Relaxed structures: Fm-3m Au(111) on P-62m CaP(10-10)

12 cells of Au(111) on 2 of CaP(10-10), with [10-1] along [0001]; the film is strained by +1.0% and −1.9% in the plane and +0.7% along its normal. The learned potential PET-MAD placed the film on the substrate, for up to three pairs of terminations. DFT then relaxed up to 6 Å on each side of the interface, with the rest of the substrate held and the rest of the film rigid, and the same atoms of each slab alone.

The interface (Au60Ca48P48), relaxed in r2SCAN+rVV10:
156
Lattice="5.7042 0 0 0 15.2519 0 0 0 50.4" pbc="T T F"
Ca 2.852 5.466 7.125
Ca 2.852 13.092 7.125
P 1.105 7.566 7.159
P 4.591 7.575 7.158
P 1.105 15.192 7.159
P 4.591 15.201 7.158
Ca 0.001 2.434 7.401
Ca 0.001 10.06 7.401
P 1.726 3.79 9.245
P 3.979 3.786 9.242
P 1.726 11.416 9.245
P 3.979 11.412 9.242
Ca 2.852 1.046 9.293
Ca 2.852 8.672 9.293
Ca 5.702 6.144 9.361
Ca 5.702 13.77 9.361
Ca 0 2.622 11.355
Ca 0 10.248 11.355
P 1.147 0 11.505
P 4.557 0 11.505
P 1.147 7.626 11.505
P 4.557 7.626 11.505
Ca 2.852 5.176 11.665
Ca 2.852 12.802 11.665
Ca 2.852 1.363 13.547
Ca 2.852 8.989 13.547
P 1.147 3.813 13.707
P 4.557 3.813 13.707
P 1.147 11.439 13.707
P 4.557 11.439 13.707
Ca 0 6.451 13.873
Ca 0 14.077 13.873
P 1.734 0 15.908
P 3.97 0 15.908
Ca 0 2.349 15.908
Ca 2.852 4.9 15.908
P 1.734 7.626 15.908
P 3.97 7.626 15.908
Ca 0 9.975 15.908
Ca 2.852 12.526 15.908
Ca 0 6.451 17.943
Ca 0 14.077 17.943
P 1.147 3.813 18.11
P 4.557 3.813 18.11
P 1.147 11.439 18.11
P 4.557 11.439 18.11
Ca 2.852 1.363 18.269
Ca 2.852 8.989 18.269
Ca 2.852 5.176 20.152
Ca 2.852 12.802 20.152
P 1.147 0 20.311
P 4.557 0 20.311
P 1.147 7.626 20.311
P 4.557 7.626 20.311
Ca 0 2.638 20.478
Ca 0 10.264 20.478
Ca 2.852 1.087 22.512
P 1.734 3.813 22.512
P 3.97 3.813 22.512
Ca 0 6.162 22.512
Ca 2.852 8.713 22.512
P 1.734 11.439 22.512
P 3.97 11.439 22.512
Ca 0 13.788 22.512
Ca 0 2.638 24.547
Ca 0 10.264 24.547
P 1.147 0 24.714
P 4.557 0 24.714
P 1.147 7.626 24.714
P 4.557 7.626 24.714
Ca 2.852 5.176 24.873
Ca 2.852 12.802 24.873
Ca 2.826 1.361 26.726
Ca 2.879 8.988 26.726
P 1.163 3.8 26.928
P 4.557 3.808 26.921
P 1.149 11.434 26.921
P 4.543 11.426 26.929
Ca 0.041 6.422 27.059
Ca 5.665 14.048 27.059
P 1.827 7.611 29.043
P 4.071 7.578 29.047
P 1.636 15.204 29.047
P 3.88 15.236 29.043
Ca 5.677 2.295 29.066
Ca 0.031 9.921 29.067
Ca 2.909 4.897 29.181
Ca 2.799 12.522 29.183
Ca 0.238 6.499 31.187
Ca 5.47 14.126 31.188
P 1.163 3.775 31.302
P 4.548 11.4 31.304
Ca 2.715 1.27 31.357
P 4.637 3.622 31.415
Ca 2.993 8.895 31.358
P 1.074 11.247 31.416
Au 3.426 5.511 32.376
Au 2.279 13.138 32.379
Au 4.696 2.386 33.529
Au 1.017 10.015 33.532
Au 0.961 0.2 33.642
Au 1.896 3.043 33.623
Au 1.923 7.363 33.621
Au 4.747 7.823 33.642
Au 3.818 10.663 33.625
Au 3.782 14.991 33.622
Au 0.14 5.17 33.941
Au 5.563 12.8 33.942
Au 3.555 3.659 35.922
Au 2.163 11.285 35.924
Au 2.242 1.138 36.009
Au 5.036 1.054 35.986
Au 0.68 8.678 35.985
Au 3.474 8.764 36.01
Au 0.676 3.559 36.15
Au 2.026 6.087 36.104
Au 5.042 11.185 36.15
Au 3.691 13.714 36.106
Au 4.822 6.229 36.177
Au 0.895 13.854 36.176
Au 0.72 1.945 38.457
Au 3.572 1.945 38.457
Au 2.146 4.487 38.457
Au 4.998 4.487 38.457
Au 0.72 7.029 38.457
Au 3.572 7.029 38.457
Au 2.146 9.571 38.457
Au 4.998 9.571 38.457
Au 0.72 12.113 38.457
Au 3.572 12.113 38.457
Au 2.146 14.655 38.457
Au 4.998 14.655 38.457
Au 0.72 0.261 40.846
Au 3.572 0.261 40.846
Au 2.146 2.803 40.846
Au 4.998 2.803 40.846
Au 0.72 5.345 40.846
Au 3.572 5.345 40.846
Au 2.146 7.887 40.846
Au 4.998 7.887 40.846
Au 0.72 10.429 40.846
Au 3.572 10.429 40.846
Au 2.146 12.971 40.846
Au 4.998 12.971 40.846
Au 2.148 1.112 43.294
Au 5 1.112 43.294
Au 0.722 3.654 43.294
Au 3.574 3.654 43.294
Au 2.148 6.196 43.294
Au 5 6.196 43.294
Au 0.722 8.738 43.294
Au 3.574 8.738 43.294
Au 2.148 11.28 43.294
Au 5 11.28 43.294
Au 0.722 13.822 43.294
Au 3.574 13.822 43.294

The strained slab of Fm-3m Au(111) alone (Au60), relaxed in r2SCAN+rVV10:
60
Lattice="5.7042 0 0 0 15.2519 0 0 0 23.04" pbc="T T F"
Au 0.724 0.205 6.757
Au 3.576 0.205 6.757
Au 2.15 2.747 6.757
Au 5.002 2.747 6.757
Au 0.724 5.289 6.757
Au 3.576 5.289 6.757
Au 2.151 7.831 6.757
Au 5.003 7.831 6.757
Au 0.725 10.373 6.757
Au 3.577 10.373 6.757
Au 2.151 12.915 6.757
Au 5.003 12.915 6.757
Au 2.148 1.079 9.159
Au 5 1.079 9.159
Au 0.723 3.62 9.159
Au 3.575 3.62 9.159
Au 2.149 6.162 9.159
Au 5.002 6.162 9.159
Au 0.723 8.704 9.159
Au 3.575 8.704 9.159
Au 2.15 11.246 9.159
Au 5.002 11.246 9.159
Au 0.723 13.789 9.159
Au 3.575 13.789 9.159
Au 0.722 1.933 11.525
Au 3.574 1.933 11.525
Au 2.148 4.475 11.525
Au 5 4.475 11.525
Au 0.722 7.017 11.525
Au 3.574 7.017 11.525
Au 2.148 9.559 11.525
Au 5 9.559 11.525
Au 0.722 12.101 11.525
Au 3.574 12.101 11.525
Au 2.148 14.643 11.525
Au 5 14.643 11.525
Au 0.722 0.249 13.913
Au 3.574 0.249 13.913
Au 2.148 2.791 13.913
Au 5 2.791 13.913
Au 0.722 5.333 13.913
Au 3.574 5.333 13.913
Au 2.148 7.875 13.913
Au 5 7.875 13.913
Au 0.722 10.417 13.913
Au 3.574 10.417 13.913
Au 2.148 12.959 13.913
Au 5 12.959 13.913
Au 2.15 1.1 16.361
Au 5.002 1.1 16.361
Au 0.724 3.642 16.361
Au 3.576 3.642 16.361
Au 2.15 6.184 16.361
Au 5.002 6.184 16.361
Au 0.724 8.726 16.361
Au 3.576 8.726 16.361
Au 2.15 11.268 16.361
Au 5.002 11.268 16.361
Au 0.724 13.81 16.361
Au 3.576 13.81 16.361
